Relaxed structures: Pna21 MgGeN2(010) on F-43m GaAs(110)

3 cells of MgGeN2(010) on 4 of GaAs(110), with [100] along [001]; the film is strained by +3.2% and +2.9% in the plane and −1.9% along its normal. The learned potential PET-MAD placed the film on the substrate, for up to three pairs of terminations. DFT then relaxed up to 6 Å on each side of the interface, with the rest of the substrate held and the rest of the film rigid, and the same atoms of each slab alone.

The interface (48 As, 48 Ga, 36 Ge, 36 Mg and 72 N atoms), relaxed in r2SCAN+rVV10:
240
Lattice="0 5.6497 0 -15.9798 0 0 0 0 56" pbc="T T F"
As -11.993 1.229 7.072
As -7.998 1.229 7.072
As -4.003 1.229 7.072
As -0.008 1.229 7.072
Ga -13.99 2.421 7.741
Ga -9.995 2.421 7.741
Ga -6 2.421 7.741
Ga -2.005 2.421 7.741
Ga -11.986 0.015 9.225
Ga -7.991 0.015 9.225
Ga -3.996 0.015 9.225
Ga -0.001 0.015 9.225
As -13.985 4.246 9.325
As -9.99 4.246 9.325
As -5.995 4.246 9.325
As -2 4.246 9.325
As -11.986 1.387 11.291
As -7.991 1.387 11.291
As -3.996 1.387 11.291
As -0.001 1.387 11.291
Ga -13.982 2.811 11.323
Ga -9.988 2.811 11.323
Ga -5.992 2.811 11.323
Ga -1.998 2.811 11.323
Ga -11.985 0 13.304
Ga -7.99 0 13.304
Ga -3.995 0 13.304
Ga 0 0 13.304
As -13.982 4.237 13.304
As -9.987 4.237 13.304
As -5.992 4.237 13.304
As -1.998 4.237 13.304
As -11.985 1.412 15.302
As -7.99 1.412 15.302
As -3.995 1.412 15.302
As 0 1.412 15.302
Ga -13.982 2.825 15.302
Ga -9.987 2.825 15.302
Ga -5.992 2.825 15.302
Ga -1.998 2.825 15.302
Ga -11.985 0 17.299
Ga -7.99 0 17.299
Ga -3.995 0 17.299
Ga 0 0 17.299
As -13.982 4.237 17.299
As -9.987 4.237 17.299
As -5.992 4.237 17.299
As -1.998 4.237 17.299
As -11.985 1.412 19.297
As -7.99 1.412 19.297
As -3.995 1.412 19.297
As 0 1.412 19.297
Ga -13.982 2.825 19.297
Ga -9.987 2.825 19.297
Ga -5.992 2.825 19.297
Ga -1.998 2.825 19.297
Ga -11.985 0 21.294
Ga -7.99 0 21.294
Ga -3.995 0 21.294
Ga 0 0 21.294
As -13.982 4.237 21.294
As -9.987 4.237 21.294
As -5.992 4.237 21.294
As -1.998 4.237 21.294
As -11.985 1.412 23.292
As -7.99 1.412 23.292
As -3.995 1.412 23.292
As 0 1.412 23.292
Ga -13.982 2.825 23.292
Ga -9.987 2.825 23.292
Ga -5.992 2.825 23.292
Ga -1.998 2.825 23.292
As -9.979 4.271 25.203
Ga -11.983 5.629 25.228
Ga -7.975 5.632 25.229
As -14.01 4.246 25.308
As -5.972 4.232 25.326
Ga -3.978 5.627 25.324
Ga -0.024 5.636 25.304
As -1.987 4.176 25.372
As -11.955 1.535 27.064
As -8.02 1.481 27.107
Ga -9.961 2.968 27.232
Ga -14.006 2.765 27.262
Ga -6.056 2.816 27.342
As -15.958 1.297 27.4
As -4.045 1.397 27.363
Ga -2 2.744 27.423
Ga -11.947 0.218 29.03
Ga -7.929 0.161 29.09
As -9.983 4.512 29.077
As -13.643 4.133 29.297
As -2.019 4.253 29.425
As -6.252 4.049 29.463
Ga -15.788 5.61 29.501
Ga -3.761 0.535 29.638
N -13.155 3.24 30.931
Ge -6.983 1.397 30.975
Ge -12.244 1.525 31.003
Ge -1.876 1.482 31.015
N -7.257 3.252 30.958
N -15.907 1.191 31.062
N -4.981 1.276 31.101
N -2.205 3.344 31.089
Mg -15.196 3.134 31.25
Mg -9.433 3.345 31.188
Mg -4.365 3.335 31.164
N -10.443 1.637 31.417
N -13.108 0.678 32.493
Mg -12.298 4.372 32.541
Ge -14.961 0.55 32.637
N -7.716 0.711 32.573
N -2.437 0.724 32.641
Ge -4.296 0.608 32.732
Ge -9.622 0.676 32.718
Mg -6.951 4.415 32.685
Mg -1.692 4.449 32.743
N -15.561 4.432 32.815
N -10.153 4.506 32.815
N -4.835 4.466 32.844
N -15.506 1.633 34.103
N -4.88 1.656 34.175
Mg -12.29 1.537 34.256
Mg -7.02 1.574 34.305
Mg -1.646 1.578 34.32
N -10.138 1.662 34.265
Ge -14.924 3.436 34.29
Ge -4.298 3.447 34.324
Ge -9.631 3.473 34.309
N -13.048 3.522 34.375
N -7.735 3.538 34.408
N -2.42 3.511 34.432
N -15.721 4.209 35.789
N -10.405 4.239 35.818
N -5.069 4.227 35.815
Mg -14.977 0.536 35.903
Mg -9.651 0.536 35.903
Mg -4.324 0.536 35.903
Ge -12.284 4.287 35.916
Ge -6.958 4.287 35.916
Ge -1.631 4.287 35.916
N -12.823 0.45 36.022
N -7.496 0.45 36.022
N -2.17 0.45 36.022
N -12.823 3.275 37.418
N -7.496 3.275 37.418
N -2.17 3.275 37.418
Ge -12.284 1.463 37.523
Ge -6.957 1.463 37.523
Ge -1.631 1.463 37.523
Mg -14.977 3.361 37.536
Mg -9.65 3.361 37.536
Mg -4.324 3.361 37.536
N -15.732 1.398 37.642
N -10.405 1.398 37.642
N -5.079 1.398 37.642
N -13.067 0.697 39.032
N -7.74 0.697 39.032
N -2.414 0.697 39.032
Mg -12.315 4.382 39.136
Mg -6.989 4.382 39.136
Mg -1.662 4.382 39.136
Ge -14.945 0.632 39.15
Ge -9.619 0.632 39.15
Ge -4.292 0.632 39.15
N -15.484 4.468 39.254
N -10.157 4.468 39.254
N -4.83 4.468 39.254
N -15.484 1.644 40.652
N -10.157 1.644 40.652
N -4.831 1.644 40.652
Mg -12.315 1.557 40.771
Mg -6.988 1.557 40.771
Mg -1.661 1.557 40.771
Ge -14.946 3.457 40.756
Ge -9.619 3.457 40.756
Ge -4.293 3.457 40.756
N -13.068 3.521 40.875
N -7.742 3.521 40.875
N -2.415 3.521 40.875
N -15.732 4.224 42.264
N -10.406 4.224 42.264
N -5.079 4.224 42.264
Mg -14.977 0.536 42.37
Mg -9.651 0.536 42.37
Mg -4.324 0.536 42.37
Ge -12.284 4.287 42.383
Ge -6.958 4.287 42.383
Ge -1.631 4.287 42.383
N -12.823 0.45 42.489
N -7.496 0.45 42.489
N -2.17 0.45 42.489
N -12.823 3.275 43.886
N -7.496 3.275 43.886
N -2.17 3.275 43.886
Ge -12.284 1.463 43.99
Ge -6.957 1.463 43.99
Ge -1.631 1.463 43.99
Mg -14.977 3.361 44.003
Mg -9.65 3.361 44.003
Mg -4.324 3.361 44.003
N -15.732 1.398 44.109
N -10.405 1.398 44.109
N -5.079 1.398 44.109
N -13.059 0.707 45.505
N -7.733 0.707 45.505
N -2.406 0.707 45.505
Ge -14.942 0.644 45.617
Ge -9.615 0.644 45.617
Ge -4.288 0.644 45.617
Mg -12.319 4.388 45.554
Mg -6.992 4.388 45.554
Mg -1.665 4.388 45.554
N -15.494 4.482 45.712
N -10.167 4.482 45.712
N -4.841 4.482 45.712
N -15.492 1.66 47.124
N -10.165 1.66 47.124
N -4.839 1.66 47.124
Ge -14.966 3.463 47.225
Ge -9.64 3.463 47.225
Ge -4.313 3.463 47.225
Mg -12.305 1.594 47.296
Mg -6.979 1.594 47.296
Mg -1.652 1.594 47.296
N -13.083 3.498 47.337
N -7.756 3.498 47.337
N -2.43 3.498 47.337
Ge -12.208 4.593 48.515
Ge -6.881 4.593 48.515
Ge -1.555 4.593 48.515
N -15.77 4.291 48.671
N -10.443 4.291 48.671
N -5.117 4.291 48.671
Mg -14.88 0.493 48.773
Mg -9.554 0.493 48.773
Mg -4.227 0.493 48.773
N -12.881 0.491 48.937
N -7.554 0.491 48.937
N -2.228 0.491 48.937

The strained slab of Pna21 MgGeN2(010) alone (36 Ge, 36 Mg and 72 N atoms), relaxed in r2SCAN+rVV10:
144
Lattice="0 5.6497 0 -15.9798 0 0 0 0 32" pbc="T T F"
N -12.886 3.313 7.018
N -7.559 3.313 7.018
N -2.233 3.313 7.018
Mg -14.889 3.323 7.169
Mg -9.562 3.323 7.169
Mg -4.236 3.323 7.169
N -15.768 1.472 7.29
N -10.441 1.472 7.291
N -5.115 1.472 7.291
Ge -12.211 1.762 7.432
Ge -6.884 1.762 7.432
Ge -1.558 1.762 7.432
N -13.08 0.663 8.618
N -7.754 0.663 8.618
N -2.427 0.663 8.618
Ge -14.966 0.633 8.728
Ge -9.639 0.633 8.728
Ge -4.312 0.633 8.728
Mg -12.304 4.409 8.652
Mg -6.977 4.409 8.652
Mg -1.651 4.409 8.652
N -15.497 4.48 8.827
N -10.17 4.48 8.827
N -4.844 4.48 8.827
N -15.492 1.65 10.245
N -10.165 1.65 10.245
N -4.838 1.65 10.245
Ge -14.941 3.461 10.332
Ge -9.614 3.461 10.332
Ge -4.288 3.461 10.332
Mg -12.316 1.558 10.39
Mg -6.989 1.558 10.39
Mg -1.662 1.558 10.39
N -13.055 3.527 10.447
N -7.729 3.527 10.447
N -2.402 3.527 10.447
N -15.723 4.226 11.842
N -10.396 4.226 11.842
N -5.07 4.226 11.842
Mg -14.977 0.532 11.95
Mg -9.65 0.532 11.95
Mg -4.324 0.532 11.95
Ge -12.284 4.283 11.963
Ge -6.957 4.283 11.963
Ge -1.631 4.283 11.963
N -12.822 0.446 12.069
N -7.496 0.446 12.069
N -2.169 0.446 12.069
N -12.822 3.271 13.465
N -7.496 3.271 13.465
N -2.169 3.271 13.465
Ge -12.283 1.458 13.57
Ge -6.957 1.458 13.57
Ge -1.63 1.458 13.57
Mg -14.977 3.357 13.583
Mg -9.65 3.357 13.583
Mg -4.323 3.357 13.583
N -15.732 1.394 13.689
N -10.405 1.394 13.689
N -5.078 1.394 13.689
N -13.066 0.693 15.079
N -7.74 0.693 15.079
N -2.413 0.693 15.079
Ge -14.945 0.628 15.197
Ge -9.618 0.628 15.197
Ge -4.292 0.628 15.197
Mg -12.315 4.378 15.183
Mg -6.988 4.378 15.183
Mg -1.661 4.378 15.183
N -15.483 4.464 15.301
N -10.157 4.464 15.301
N -4.83 4.464 15.301
N -15.483 1.64 16.699
N -10.157 1.64 16.699
N -4.83 1.64 16.699
Mg -12.314 1.553 16.818
Mg -6.987 1.553 16.818
Mg -1.661 1.553 16.818
Ge -14.945 3.453 16.803
Ge -9.619 3.453 16.803
Ge -4.292 3.453 16.803
N -13.068 3.517 16.922
N -7.741 3.517 16.922
N -2.415 3.517 16.922
N -15.732 4.22 18.311
N -10.405 4.22 18.311
N -5.079 4.22 18.311
Mg -14.977 0.532 18.417
Mg -9.65 0.532 18.417
Mg -4.324 0.532 18.417
Ge -12.284 4.283 18.43
Ge -6.957 4.283 18.43
Ge -1.631 4.283 18.43
N -12.822 0.446 18.536
N -7.496 0.446 18.536
N -2.169 0.446 18.536
N -12.822 3.271 19.933
N -7.496 3.271 19.933
N -2.169 3.271 19.933
Ge -12.283 1.458 20.037
Ge -6.957 1.458 20.037
Ge -1.63 1.458 20.037
Mg -14.977 3.357 20.05
Mg -9.65 3.357 20.05
Mg -4.323 3.357 20.05
N -15.732 1.394 20.156
N -10.405 1.394 20.156
N -5.078 1.394 20.156
N -13.059 0.703 21.552
N -7.732 0.703 21.552
N -2.406 0.703 21.552
Mg -12.318 4.384 21.601
Mg -6.992 4.384 21.601
Mg -1.665 4.384 21.601
Ge -14.941 0.64 21.664
Ge -9.614 0.64 21.664
Ge -4.288 0.64 21.664
N -15.493 4.478 21.759
N -10.167 4.478 21.759
N -4.84 4.478 21.759
N -15.491 1.656 23.171
N -10.165 1.656 23.171
N -4.838 1.656 23.171
Mg -12.305 1.59 23.343
Mg -6.978 1.59 23.343
Mg -1.652 1.59 23.343
Ge -14.966 3.459 23.272
Ge -9.639 3.459 23.272
Ge -4.313 3.459 23.272
N -13.082 3.494 23.384
N -7.756 3.494 23.384
N -2.429 3.494 23.384
Ge -12.207 4.589 24.562
Ge -6.881 4.589 24.562
Ge -1.554 4.589 24.562
N -15.769 4.287 24.718
N -10.443 4.287 24.718
N -5.116 4.287 24.718
Mg -14.88 0.489 24.82
Mg -9.553 0.489 24.82
Mg -4.227 0.489 24.82
N -12.88 0.487 24.983
N -7.554 0.487 24.983
N -2.227 0.487 24.983

The interface (48 As, 48 Ga, 36 Ge, 36 Mg and 72 N atoms), relaxed in r2SCAN+rVV10:
240
Lattice="0 5.6497 0 -15.9798 0 0 0 0 56" pbc="T T F"
As -11.993 1.229 7.125
As -7.998 1.229 7.125
As -4.003 1.229 7.125
As -0.008 1.229 7.125
Ga -13.99 2.421 7.794
Ga -9.995 2.421 7.794
Ga -6 2.421 7.794
Ga -2.005 2.421 7.794
Ga -11.986 0.015 9.279
Ga -7.991 0.015 9.279
Ga -3.996 0.015 9.279
Ga -0.001 0.015 9.279
As -13.985 4.246 9.379
As -9.99 4.246 9.379
As -5.995 4.246 9.379
As -2 4.246 9.379
As -11.986 1.387 11.345
As -7.991 1.387 11.345
As -3.996 1.387 11.345
As -0.001 1.387 11.345
Ga -13.982 2.811 11.376
Ga -9.988 2.811 11.376
Ga -5.992 2.811 11.376
Ga -1.998 2.811 11.376
Ga -11.985 0 13.358
Ga -7.99 0 13.358
Ga -3.995 0 13.358
Ga 0 0 13.358
As -13.982 4.237 13.358
As -9.987 4.237 13.358
As -5.992 4.237 13.358
As -1.998 4.237 13.358
As -11.985 1.412 15.355
As -7.99 1.412 15.355
As -3.995 1.412 15.355
As 0 1.412 15.355
Ga -13.982 2.825 15.355
Ga -9.987 2.825 15.355
Ga -5.992 2.825 15.355
Ga -1.998 2.825 15.355
Ga -11.985 0 17.353
Ga -7.99 0 17.353
Ga -3.995 0 17.353
Ga 0 0 17.353
As -13.982 4.237 17.353
As -9.987 4.237 17.353
As -5.992 4.237 17.353
As -1.998 4.237 17.353
As -11.985 1.412 19.35
As -7.99 1.412 19.35
As -3.995 1.412 19.35
As 0 1.412 19.35
Ga -13.982 2.825 19.35
Ga -9.987 2.825 19.35
Ga -5.992 2.825 19.35
Ga -1.998 2.825 19.35
Ga -11.985 0 21.348
Ga -7.99 0 21.348
Ga -3.995 0 21.348
Ga 0 0 21.348
As -13.982 4.237 21.348
As -9.987 4.237 21.348
As -5.992 4.237 21.348
As -1.998 4.237 21.348
As -11.985 1.412 23.345
As -7.99 1.412 23.345
As -3.995 1.412 23.345
As 0 1.412 23.345
Ga -13.982 2.825 23.345
Ga -9.987 2.825 23.345
Ga -5.992 2.825 23.345
Ga -1.998 2.825 23.345
As -9.982 4.272 25.26
As -5.995 4.275 25.266
Ga -12.037 5.597 25.338
Ga -3.944 5.599 25.327
Ga -7.986 0.045 25.369
As -14.046 4.241 25.373
As -1.938 4.243 25.373
Ga -0.004 0.124 25.457
Ga -9.886 2.608 26.999
Ga -6.068 2.635 27.025
As -11.999 1.418 27.313
As -3.988 1.426 27.285
Ga -2.063 2.954 27.449
As -7.974 1.201 27.482
Ga -13.933 2.947 27.45
As -0.021 1.492 27.6
As -10.088 3.983 28.949
As -5.896 3.941 29.041
Ga -4.558 0.235 29.328
Ga -11.331 0.251 29.355
As -13.613 4.457 29.489
As -2.414 4.468 29.497
Ga -15.941 5.537 29.601
Ga -8.009 4.536 30.036
Ge -15.696 3.063 30.933
N -13.749 3.18 30.88
N -2.892 3.167 30.854
N -5.218 1.158 31.032
Ge -4.79 3.025 30.967
N -10.98 1.147 31.114
Mg -7.481 1.107 31.076
Mg -2.173 1.226 31.086
Mg -13.129 1.283 31.148
Ge -10.131 2.889 31.088
N -0.087 1.072 31.196
N -8.318 2.89 31.208
N -10.839 3.974 32.489
N -5.361 3.991 32.5
Ge -10.238 0.105 32.606
Ge -4.82 0.147 32.62
Mg -12.941 3.956 32.639
N -0.121 3.968 32.634
Ge -15.562 0.098 32.727
Mg -7.537 3.925 32.726
Mg -2.22 3.954 32.693
N -8.373 0.208 32.84
N -13.689 0.25 32.807
N -2.953 0.274 32.763
N -10.988 0.922 34.118
N -5.666 0.928 34.087
N -0.338 0.949 34.192
Mg -10.237 2.898 34.236
Ge -12.862 1.005 34.293
Ge -7.576 1.006 34.294
Ge -2.208 1.016 34.304
Mg -15.541 2.88 34.28
Mg -4.905 2.89 34.256
N -13.407 2.814 34.388
N -8.086 2.815 34.425
N -2.776 2.814 34.397
N -13.409 5.636 35.783
N -8.069 5.637 35.805
N -2.77 5.634 35.775
Mg -15.552 0.076 35.899
Mg -10.225 0.076 35.899
Mg -4.899 0.076 35.899
Ge -12.859 3.828 35.886
Ge -7.532 3.828 35.886
Ge -2.206 3.828 35.886
N -10.981 3.763 36.005
N -5.654 3.763 36.005
N -0.327 3.763 36.005
N -13.642 3.062 37.395
N -8.315 3.062 37.395
N -2.989 3.062 37.395
Mg -12.89 1.097 37.499
Mg -7.564 1.097 37.499
Mg -2.237 1.097 37.499
Ge -15.52 2.997 37.513
Ge -10.194 2.997 37.513
Ge -4.867 2.997 37.513
N -10.732 1.183 37.617
N -5.405 1.183 37.617
N -0.079 1.183 37.617
N -10.732 4.009 39.015
N -5.406 4.009 39.015
N -0.079 4.009 39.015
Ge -15.521 0.172 39.119
Ge -10.194 0.172 39.119
Ge -4.867 0.172 39.119
Mg -12.89 3.922 39.134
Mg -7.563 3.922 39.134
Mg -2.236 3.922 39.134
N -13.643 0.236 39.238
N -8.317 0.236 39.238
N -2.99 0.236 39.238
N -10.981 0.939 40.627
N -5.654 0.939 40.627
N -0.328 0.939 40.627
Ge -12.859 1.002 40.746
Ge -7.533 1.002 40.746
Ge -2.206 1.002 40.746
Mg -15.552 2.901 40.733
Mg -10.226 2.901 40.733
Mg -4.899 2.901 40.733
N -13.398 2.815 40.852
N -8.071 2.815 40.852
N -2.745 2.815 40.852
N -13.398 5.64 42.249
N -8.071 5.64 42.249
N -2.744 5.64 42.249
Mg -15.552 0.076 42.366
Mg -10.225 0.076 42.366
Mg -4.899 0.076 42.366
Ge -12.859 3.828 42.353
Ge -7.532 3.828 42.353
Ge -2.206 3.828 42.353
N -10.981 3.763 42.472
N -5.654 3.763 42.472
N -0.327 3.763 42.472
N -13.642 3.062 43.862
N -8.315 3.062 43.862
N -2.989 3.062 43.862
Mg -12.89 1.097 43.966
Mg -7.564 1.097 43.966
Mg -2.237 1.097 43.966
Ge -15.52 2.997 43.98
Ge -10.194 2.997 43.98
Ge -4.867 2.997 43.98
N -10.732 1.183 44.084
N -5.405 1.183 44.084
N -0.079 1.183 44.084
N -10.737 4.009 45.48
N -5.41 4.009 45.48
N -0.084 4.009 45.48
Ge -15.511 0.174 45.581
Ge -10.185 0.174 45.581
Ge -4.858 0.174 45.581
Mg -12.891 3.931 45.562
Mg -7.564 3.931 45.562
Mg -2.238 3.931 45.562
N -13.627 0.249 45.699
N -8.301 0.249 45.699
N -2.974 0.249 45.699
N -10.964 0.936 47.105
N -5.638 0.936 47.105
N -0.311 0.936 47.105
Ge -12.843 1.006 47.226
Ge -7.516 1.006 47.226
Ge -2.19 1.006 47.226
Mg -15.53 2.882 47.244
Mg -10.203 2.882 47.244
Mg -4.877 2.882 47.244
N -13.426 2.798 47.345
N -8.1 2.798 47.345
N -2.773 2.798 47.345
Ge -12.632 3.993 48.515
Ge -7.305 3.993 48.515
Ge -1.978 3.993 48.515
N -13.452 5.606 48.641
N -8.125 5.606 48.641
N -2.799 5.606 48.641
Mg -15.47 5.592 48.752
Mg -10.144 5.592 48.752
Mg -4.817 5.592 48.752
N -10.957 3.779 48.906
N -5.63 3.779 48.906
N -0.304 3.779 48.906

The strained slab of Pna21 MgGeN2(010) alone (36 Ge, 36 Mg and 72 N atoms), relaxed in r2SCAN+rVV10:
144
Lattice="0 5.6497 0 -15.9798 0 0 0 0 32" pbc="T T F"
N -13.645 2.959 7.021
N -8.318 2.959 7.021
N -2.991 2.959 7.021
Mg -12.835 1.144 7.174
Mg -7.508 1.144 7.174
Mg -2.181 1.144 7.174
N -10.818 1.143 7.305
N -5.492 1.143 7.305
N -0.165 1.143 7.305
Ge -15.322 2.76 7.411
Ge -9.996 2.76 7.411
Ge -4.669 2.76 7.411
N -10.789 3.953 8.592
N -5.462 3.953 8.592
N -0.136 3.953 8.592
Ge -15.529 0.091 8.71
Ge -10.202 0.091 8.71
Ge -4.875 0.091 8.71
Mg -12.89 3.856 8.68
Mg -7.564 3.856 8.68
Mg -2.237 3.856 8.68
N -13.647 0.152 8.826
N -8.32 0.152 8.826
N -2.994 0.152 8.826
N -10.983 0.846 10.244
N -5.656 0.846 10.244
N -0.329 0.846 10.244
Ge -12.869 0.92 10.347
Ge -7.542 0.92 10.347
Ge -2.215 0.92 10.347
Mg -15.572 2.814 10.363
Mg -10.245 2.814 10.363
Mg -4.919 2.814 10.363
N -13.42 2.734 10.455
N -8.094 2.734 10.455
N -2.767 2.734 10.454
N -13.427 5.554 11.842
N -8.1 5.554 11.842
N -2.773 5.554 11.842
Ge -12.876 3.747 11.954
Ge -7.549 3.747 11.954
Ge -2.223 3.747 11.954
Mg -15.569 5.645 11.967
Mg -10.243 5.645 11.967
Mg -4.916 5.645 11.967
N -10.998 3.682 12.073
N -5.671 3.682 12.073
N -0.344 3.682 12.073
N -13.659 2.981 13.463
N -8.332 2.981 13.463
N -3.006 2.981 13.463
Mg -12.907 1.017 13.567
Mg -7.581 1.017 13.567
Mg -2.254 1.017 13.567
Ge -15.537 2.916 13.582
Ge -10.211 2.916 13.582
Ge -4.884 2.916 13.582
N -10.749 1.103 13.685
N -5.423 1.103 13.685
N -0.096 1.103 13.685
N -10.749 3.928 15.083
N -5.423 3.928 15.083
N -0.096 3.928 15.083
Ge -15.538 0.092 15.188
Ge -10.211 0.092 15.188
Ge -4.885 0.092 15.188
Mg -12.907 3.842 15.203
Mg -7.58 3.842 15.203
Mg -2.253 3.842 15.203
N -13.661 0.155 15.307
N -8.334 0.155 15.307
N -3.007 0.155 15.307
N -10.998 0.858 16.695
N -5.671 0.858 16.695
N -0.345 0.858 16.695
Ge -12.876 0.922 16.815
Ge -7.55 0.922 16.815
Ge -2.223 0.922 16.815
Mg -15.569 2.821 16.802
Mg -10.243 2.821 16.802
Mg -4.916 2.821 16.802
N -13.415 2.734 16.92
N -8.088 2.734 16.92
N -2.762 2.734 16.92
N -13.415 5.56 18.317
N -8.088 5.56 18.317
N -2.762 5.56 18.317
Ge -12.876 3.747 18.422
Ge -7.549 3.747 18.422
Ge -2.223 3.747 18.422
Mg -15.569 5.645 18.434
Mg -10.243 5.645 18.434
Mg -4.916 5.645 18.434
N -10.998 3.682 18.541
N -5.671 3.682 18.541
N -0.344 3.682 18.541
N -13.659 2.981 19.931
N -8.332 2.981 19.931
N -3.006 2.981 19.931
Mg -12.907 1.017 20.035
Mg -7.581 1.017 20.035
Mg -2.254 1.017 20.035
Ge -15.537 2.916 20.049
Ge -10.211 2.916 20.049
Ge -4.884 2.916 20.049
N -10.749 1.103 20.153
N -5.423 1.103 20.153
N -0.096 1.103 20.153
N -10.754 3.929 21.548
N -5.428 3.929 21.548
N -0.101 3.929 21.548
Ge -15.528 0.093 21.649
Ge -10.202 0.093 21.649
Ge -4.875 0.093 21.649
Mg -12.908 3.85 21.63
Mg -7.581 3.85 21.63
Mg -2.255 3.85 21.63
N -13.644 0.168 21.768
N -8.318 0.168 21.768
N -2.991 0.168 21.768
N -10.982 0.856 23.174
N -5.655 0.856 23.174
N -0.328 0.856 23.174
Ge -12.86 0.926 23.294
Ge -7.534 0.926 23.294
Ge -2.207 0.926 23.294
Mg -15.547 2.801 23.312
Mg -10.22 2.801 23.312
Mg -4.894 2.801 23.312
N -13.443 2.717 23.413
N -8.117 2.717 23.413
N -2.79 2.717 23.413
Ge -12.649 3.912 24.584
Ge -7.322 3.912 24.584
Ge -1.995 3.912 24.584
N -13.469 5.526 24.71
N -8.142 5.526 24.71
N -2.816 5.526 24.71
Mg -15.487 5.511 24.82
Mg -10.161 5.511 24.82
Mg -4.834 5.511 24.82
N -10.974 3.698 24.974
N -5.647 3.698 24.974
N -0.321 3.698 24.974
